Relaxed surfaces of Na2BiSbSe4 (P21/c)

Miller indices refer to the conventional cell with roughly a = 7.4 Å, b = 16.7 Å, c = 7.3 Å, beta = 108.8°. A slab's termination, or an adsorbate's site, needn't be the most stable one. Unless it was free, the lattice is the bulk crystal's, which may come from another functional.

A (10-1) slab (8 Bi, 16 Na, 8 Sb and 32 Se atoms), relaxed in r2SCAN with the first 32 atoms held:
64
Lattice="8.5681 0 0 0 16.6848 0 0 0 24.0817" pbc="T T F"
Se 7.311 7.259 10.4
Sb 1.027 9.378 10.422
Na 5.136 1.043 10.507
Se 7.412 3.031 10.531
Bi 0.93 5.219 10.473
Se 2.89 7.386 10.505
Se 7.321 11.539 10.499
Na 5.166 13.564 10.535
Se 3.005 3.196 10.593
Na 5.16 5.222 10.557
Na 5.19 9.385 10.585
Se 2.913 11.373 10.561
Bi 0.828 13.561 10.619
Se 7.436 15.729 10.587
Sb 0.731 1.036 10.67
Se 3.014 15.601 10.692
Se 0.808 1.084 13.389
Sb 3.092 15.649 13.412
Se 4.955 0.956 13.495
Bi 2.995 3.124 13.463
Na 7.225 3.121 13.547
Se 0.909 5.312 13.521
Na 7.201 7.3 13.496
Na 7.231 11.463 13.524
Se 0.818 13.488 13.489
Se 5.07 5.146 13.582
Se 0.933 9.299 13.576
Bi 2.893 11.466 13.608
Se 4.978 13.654 13.55
Na 7.255 15.642 13.575
Sb 2.796 7.306 13.659
Se 5.08 9.426 13.682
Se 5.321 0.923 7.62
Se 5.292 5.278 7.635
Na 3.067 7.287 7.586
Se 0.861 1.058 7.717
Na 3.077 3.07 7.669
Bi 7.506 3.072 7.729
Se 0.932 5.087 7.661
Se 5.3 9.31 7.653
Na 3.082 11.525 7.655
Se 0.886 13.537 7.709
Se 5.341 13.671 7.652
Na 3.05 15.64 7.671
Sb 6.979 7.284 7.755
Se 0.952 9.475 7.769
Bi 7.434 11.531 7.768
Sb 7.115 15.676 7.792
Sb 5.276 1.009 16.29
Bi 4.956 5.154 16.314
Se 2.871 7.21 16.313
Sb 5.412 9.401 16.327
Na 0.773 1.045 16.411
Se 7.05 3.014 16.43
Se 2.937 3.148 16.373
Na 0.741 5.16 16.427
Se 7.09 7.375 16.429
Se 7.099 11.407 16.446
Se 2.891 11.598 16.421
Na 0.746 13.615 16.412
Bi 4.885 13.612 16.352
Se 2.962 15.627 16.365
Na 0.756 9.397 16.495
Se 7.069 15.761 16.462

A (141) slab (16 Bi, 32 Na, 16 Sb and 64 Se atoms), relaxed in r2SCAN with the first 64 atoms held:
128
Lattice="11.9627 0 0 -0.4406 23.9132 0 0 0 24.0929" pbc="T T F"
Se 10.422 8.779 10.408
Sb 4.166 17.837 10.447
Se 7.321 17.772 10.398
Na 7.598 2.812 10.533
Se 10.696 2.762 10.525
Sb 1.451 2.9 10.456
Se 4.606 2.947 10.522
Na 1.479 8.763 10.549
Bi 7.375 8.802 10.515
Se 7.441 11.702 10.514
Bi 10.311 11.798 10.522
Se 1.395 11.905 10.548
Se 4.202 14.722 10.521
Na 10.313 17.758 10.533
Na 1.236 20.724 10.545
Se 1.145 23.679 10.493
Se 1.485 5.626 10.583
Sb 4.641 5.673 10.648
Se 7.358 5.812 10.58
Na 10.456 5.761 10.572
Se 4.505 8.807 10.611
Na 4.415 11.763 10.56
Na 7.3 14.729 10.572
Se 1.449 17.765 10.584
Se 4.256 20.582 10.557
Bi 7.303 20.689 10.583
Se 10.173 20.785 10.591
Na 4.172 23.724 10.556
Bi 10.238 23.684 10.59
Sb 1.485 14.65 10.658
Se 10.292 14.714 10.707
Se 7.191 23.708 10.697
Se 4.551 5.711 13.396
Se 1.45 14.704 13.386
Sb 10.257 14.769 13.435
Sb 7.101 23.746 13.444
Bi 1.504 5.734 13.503
Na 7.571 5.695 13.537
Se 1.57 8.634 13.502
Bi 4.44 8.73 13.51
Na 10.506 8.695 13.548
Se 7.487 8.837 13.536
Se 10.293 11.654 13.509
Na 4.442 14.69 13.521
Se 10.347 17.514 13.545
Na 7.328 17.656 13.533
Se 7.237 20.611 13.481
Na 10.263 20.656 13.544
Se 4.385 23.607 13.513
Na 1.286 23.657 13.521
Se 10.257 23.793 13.51
Se 7.577 2.558 13.571
Sb 10.732 2.605 13.637
Se 1.487 2.744 13.568
Na 4.585 2.693 13.56
Se 10.597 5.739 13.6
Sb 7.577 11.582 13.646
Na 1.429 11.661 13.56
Se 7.541 14.697 13.572
Bi 1.432 17.621 13.571
Se 4.301 17.717 13.579
Bi 4.367 20.616 13.578
Se 4.421 11.646 13.695
Se 1.32 20.64 13.685
Se 7.464 2.883 7.624
Na 10.517 2.851 7.624
Na 1.462 5.824 7.647
Na 7.373 11.759 7.603
Se 4.328 11.891 7.566
Se 1.396 14.707 7.638
Se 10.114 17.79 7.642
Na 4.188 20.742 7.626
Se 1.182 20.845 7.597
Se 4.641 5.791 7.688
Se 10.432 5.962 7.677
Se 7.321 8.642 7.698
Sb 10.622 8.561 7.749
Se 1.305 8.807 7.657
Na 4.37 8.841 7.666
Bi 1.355 11.862 7.746
Se 10.426 11.91 7.7
Bi 4.307 14.697 7.742
Na 10.304 14.829 7.671
Se 7.282 14.924 7.682
Na 1.24 17.798 7.655
Se 7.378 20.852 7.714
Bi 1.282 23.561 7.74
Se 10.143 23.596 7.695
Se 4.111 23.807 7.668
Na 7.134 23.812 7.664
Bi 4.698 2.769 7.756
Se 1.55 2.875 7.786
Sb 7.344 5.881 7.799
Sb 7.484 17.577 7.754
Se 4.191 17.763 7.799
Sb 10.092 20.838 7.815
Se 10.633 2.631 16.307
Bi 7.485 2.736 16.337
Sb 1.651 8.58 16.278
Se 7.552 11.655 16.294
Sb 4.259 11.842 16.339
Bi 10.388 17.557 16.347
Sb 1.121 20.857 16.344
Sb 4.399 23.538 16.293
Na 4.608 5.607 16.429
Se 7.631 5.611 16.425
Se 1.6 5.823 16.398
Bi 10.46 5.857 16.353
Se 4.364 8.566 16.379
Na 10.502 11.62 16.438
Se 4.46 14.495 16.411
Na 1.439 14.59 16.422
Bi 7.435 14.722 16.351
Se 1.316 17.508 16.393
Na 7.373 20.577 16.427
Se 10.438 20.611 16.436
Se 4.422 20.777 16.394
Se 1.311 23.456 16.416
Se 7.102 23.628 16.405
Na 10.28 23.595 16.446
Se 4.719 2.623 16.469
Na 1.667 2.654 16.469
Se 10.56 8.573 16.495
Na 7.554 8.677 16.467
Se 1.629 11.629 16.451
Se 10.346 14.711 16.455
Se 7.415 17.528 16.527
Na 4.37 17.66 16.49

A (120) slab (8 Bi, 16 Na, 8 Sb and 32 Se atoms), relaxed in r2SCAN:
64
Lattice="7.2672 0 0 2.4721 21.8444 0 0 0 24.5448" pbc="T T F"
Se 7.855 9.512 7.598
Se 5.453 20.434 7.6
Se 5.337 4.216 7.655
Na 6.554 6.88 7.713
Se 2.943 15.142 7.66
Na 4.156 17.802 7.715
Sb 4.382 1.896 7.836
Sb 1.987 12.821 7.833
Se 6.876 13.404 8.748
Se 2.006 2.482 8.755
Bi 5.739 10.743 8.866
Bi 3.341 21.665 8.87
Na 3.061 5.294 9.019
Se 4.235 8.053 9.026
Na 7.926 16.218 9.017
Se 9.103 18.976 9.026
Se 5.436 1.062 10.126
Bi 1.793 9.116 10.08
Se 3.041 11.983 10.12
Bi 6.667 20.037 10.081
Na 6.673 3.781 10.19
Na 4.276 14.703 10.198
Se 7.867 6.505 10.308
Se 5.474 17.428 10.307
Se 6.591 10.355 11.406
Se 4.191 21.273 11.413
Sb 5.379 7.52 11.5
Sb 2.981 18.449 11.505
Na 3.063 2.146 11.557
Na 7.935 13.069 11.553
Se 4.271 5.02 11.692
Se 1.869 15.943 11.694
Se 3.071 8.631 12.853
Se 7.945 19.552 12.851
Na 6.674 0.581 12.992
Sb 1.963 6.131 13.045
Na 4.278 11.505 12.988
Sb 6.833 17.046 13.04
Se 0.751 3.296 13.138
Se 5.623 14.222 13.132
Se 6.742 7.146 14.237
Se 4.34 18.068 14.237
Na 5.538 20.792 14.347
Se 4.301 1.668 14.425
Na 7.935 9.87 14.355
Se 1.906 12.589 14.419
Bi 5.548 4.535 14.464
Bi 3.147 15.458 14.464
Se 3.107 5.598 15.519
Na 4.281 8.357 15.526
Se 7.978 16.519 15.519
Na 9.155 19.277 15.528
Bi 1.603 2.908 15.679
Bi 6.473 13.83 15.675
Se 0.465 0.246 15.797
Se 5.336 11.169 15.79
Sb 5.355 0.83 16.712
Sb 2.959 11.755 16.708
Na 0.787 6.771 16.832
Na 5.657 17.693 16.83
Se 6.754 4.139 16.947
Se 2.005 9.434 16.889
Se 4.36 15.061 16.945
Se 6.871 20.354 16.885

A (021) slab (8 Bi, 16 Na, 8 Sb and 32 Se atoms), relaxed in r2SCAN:
64
Lattice="7.4463 0 0 -2.7666 21.6271 0 0 0 24.1833" pbc="T T F"
Se 1.941 7.149 7.497
Se 4.282 17.96 7.499
Se 4.446 1.713 7.577
Na 0.536 9.876 7.631
Se -0.673 12.527 7.574
Na 2.884 20.688 7.628
Sb 2.944 4.632 7.69
Sb 5.287 15.44 7.689
Se 0.861 3.526 8.736
Se 5.518 8.847 8.745
Se 3.202 14.343 8.743
Se 0.411 19.659 8.738
Bi 2.367 0.699 8.83
Na -0.513 6.189 8.762
Bi 4.7 11.509 8.837
Na 1.832 17.004 8.77
Se 4.363 5.049 9.848
Se -0.738 15.857 9.844
Bi 3.148 7.817 9.934
Bi -1.953 18.632 9.932
Na 5.742 2.32 10.043
Na 0.637 13.132 10.03
Se 1.889 10.369 10.258
Se 4.235 21.179 10.26
Se 0.745 6.55 11.438
Na -0.605 9.285 11.375
Se 3.092 17.364 11.443
Na 1.736 20.096 11.369
Se 3.142 1.128 11.481
Sb 1.844 4.136 11.532
Se 5.477 11.942 11.489
Sb 4.191 14.948 11.532
Se -0.376 2.989 12.702
Se 4.354 8.38 12.741
Sb 3.255 10.796 12.652
Se 1.969 13.802 12.694
Se -0.745 19.194 12.745
Sb -1.844 21.608 12.651
Na 5.711 5.648 12.814
Na 0.605 16.459 12.808
Se 3.211 4.565 13.923
Se -1.889 15.375 13.925
Na 4.471 1.796 14.141
Na -0.637 12.612 14.153
Bi 4.298 17.927 14.249
Bi 1.953 7.111 14.251
Se 0.738 9.887 14.339
Se 3.083 20.694 14.335
Bi 2.747 14.235 15.346
Se 1.905 0.591 15.447
Bi 0.4 3.418 15.354
Se -0.411 6.085 15.445
Na 5.614 8.74 15.414
Se 4.244 11.401 15.44
Se 1.929 16.897 15.439
Na 0.513 19.555 15.421
Sb 2.159 10.304 16.494
Sb 4.502 21.112 16.493
Se 5.767 2.403 16.606
Na 4.563 5.056 16.555
Se 0.673 13.217 16.609
Na -0.536 15.868 16.553
Se 3.164 7.784 16.684
Se -1.941 18.595 16.686
